Relaxed structures: LaPt4Ni

One point defect at a time was put into LaPt4Ni: La vacancy (next to 6 Ni and 12 Pt); La vacancy (next to 18 Pt); Pt vacancy (8-fold site). The perfect cell has 36 atoms. Its lattice was held, and the atoms relaxed.

A neutral La vacancy (next to 6 Ni and 12 Pt) in LaPt4Ni (P-31m), 36-atom cell, relaxed in r2SCAN:
{"group": "R-3m", "cell": {"a": 9.336, "c": 25.366}, "sites": [["La", "3b", 0, 0, 0.5], ["La", "6c", 0, 0, 0.1611], ["La", "6c", 0, 0, 0.3324], ["Ni", "18f", 0, 0.32, 0], ["Pt", "18g", 0, 0.331, 0.5], ["Pt", "18h", 0.0003, 0.5002, 0.0766], ["Pt", "18h", 0.002, 0.501, 0.2545], ["Pt", "18h", 0.0028, 0.5014, 0.4129]]}

A neutral La vacancy (next to 6 Ni and 12 Pt) in LaPt4Ni (P-31m), 36-atom cell, relaxed in PBEsol:
{"group": "R-3m", "cell": {"a": 9.263, "c": 25.239}, "sites": [["La", "3b", 0, 0, 0.5], ["La", "6c", 0, 0, 0.162], ["La", "6c", 0, 0, 0.3326], ["Ni", "18f", 0, 0.3205, 0], ["Pt", "18g", 0, 0.3309, 0.5], ["Pt", "18h", 0.0003, 0.5002, 0.077], ["Pt", "18h", 0.0017, 0.5009, 0.2542], ["Pt", "18h", 0.0025, 0.5013, 0.4133]]}

A neutral La vacancy (next to 18 Pt) in LaPt4Ni (P-31m), 36-atom cell, relaxed in r2SCAN:
{"group": "R-3m", "cell": {"a": 9.336, "c": 25.366}, "sites": [["La", "3b", 0, 0, 0.5], ["La", "6c", 0, 0, 0.163], ["La", "6c", 0, 0, 0.3324], ["Ni", "18g", 0, 0.3297, 0.5], ["Pt", "18f", 0, 0.3211, 0], ["Pt", "18h", 0.0001, 0.5, 0.0862], ["Pt", "18h", 0.0015, 0.5007, 0.2454], ["Pt", "18h", 0.0023, 0.5011, 0.4223]]}

A neutral La vacancy (next to 18 Pt) in LaPt4Ni (P-31m), 36-atom cell, relaxed in PBEsol:
{"group": "R-3m", "cell": {"a": 9.263, "c": 25.239}, "sites": [["La", "3b", 0, 0, 0.5], ["La", "6c", 0, 0, 0.1637], ["La", "6c", 0, 0, 0.3326], ["Ni", "18g", 0, 0.3291, 0.5], ["Pt", "18f", 0, 0.3215, 0], ["Pt", "18h", 0.0001, 0.5001, 0.0858], ["Pt", "18h", 0.0013, 0.5007, 0.2457], ["Pt", "18h", 0.002, 0.501, 0.4221]]}

A neutral Pt vacancy (8-fold site) in LaPt4Ni (P-31m), 36-atom cell, relaxed in r2SCAN:
35
Lattice="-8.085 4.6679 0 -8.085 -4.6679 0 5.39 0 8.4554" pbc="T T T"
Ni -5.379 -3.053 0.024
Ni -2.7 -1.554 0
La -16.146 0 0.014
La -10.801 0 0.027
Ni -2.7 1.554 0
Ni -5.379 3.053 0.024
Pt -6.715 -2.361 1.99
Pt -4.068 -2.355 1.996
Pt -9.434 -2.331 1.996
Pt -8.116 0 1.978
Pt -2.656 0 1.99
Pt -9.434 2.331 1.996
Pt -6.715 2.361 1.99
Pt -4.068 2.355 1.996
Pt -5.397 -3.142 4.172
Pt -2.699 -1.561 4.225
Pt -8.074 -1.539 4.226
La -10.793 0 4.244
La 0.011 0 4.222
Pt -8.074 1.539 4.226
Pt -2.699 1.561 4.225
Pt -5.397 3.142 4.172
La -5.387 0 4.271
Pt 2.685 0 6.445
Pt -6.731 -2.33 6.453
Pt -4.043 -2.347 6.451
Pt -1.347 -2.34 6.464
Pt -8.079 0 6.513
Pt -2.704 0 6.468
Pt -6.731 2.33 6.453
Pt -4.043 2.347 6.451
Pt -1.347 2.34 6.464
La -0.003 0 8.439
Ni -2.701 -1.572 8.454
Ni -2.701 1.572 8.454

A neutral Pt vacancy (8-fold site) in LaPt4Ni (P-31m), 36-atom cell, relaxed in PBEsol:
35
Lattice="-8.0219 4.6315 0 -8.0219 -4.6315 0 5.3479 0 8.413" pbc="T T T"
Ni -5.335 -3.078 0.028
Ni -2.682 -1.542 0.002
La -16.037 0 0.008
La -10.699 0 0.018
Ni -2.682 1.542 0.002
Ni -5.335 3.078 0.028
Pt -9.36 -2.314 1.994
Pt -6.661 -2.347 1.984
Pt -4.037 -2.344 1.995
Pt -8.041 0 1.978
Pt -2.652 0 1.993
Pt -9.36 2.314 1.994
Pt -6.661 2.347 1.984
Pt -4.037 2.344 1.995
Pt -5.358 -3.126 4.155
Pt -2.679 -1.555 4.206
Pt -8.005 -1.536 4.203
La -10.699 0 4.225
La -5.342 0 4.245
La 0 0 4.208
Pt -8.005 1.536 4.203
Pt -2.679 1.555 4.206
Pt -5.358 3.126 4.155
Pt -6.681 -2.314 6.418
Pt -4.014 -2.327 6.41
Pt -1.335 -2.323 6.428
Pt -2.679 0 6.424
Pt 2.664 0 6.409
Pt -6.681 2.314 6.418
Pt -4.014 2.327 6.41
Pt -1.335 2.323 6.428
Pt -8.014 0 6.45
Ni -2.68 -1.561 8.411
La -0.005 0 8.4
Ni -2.68 1.561 8.411
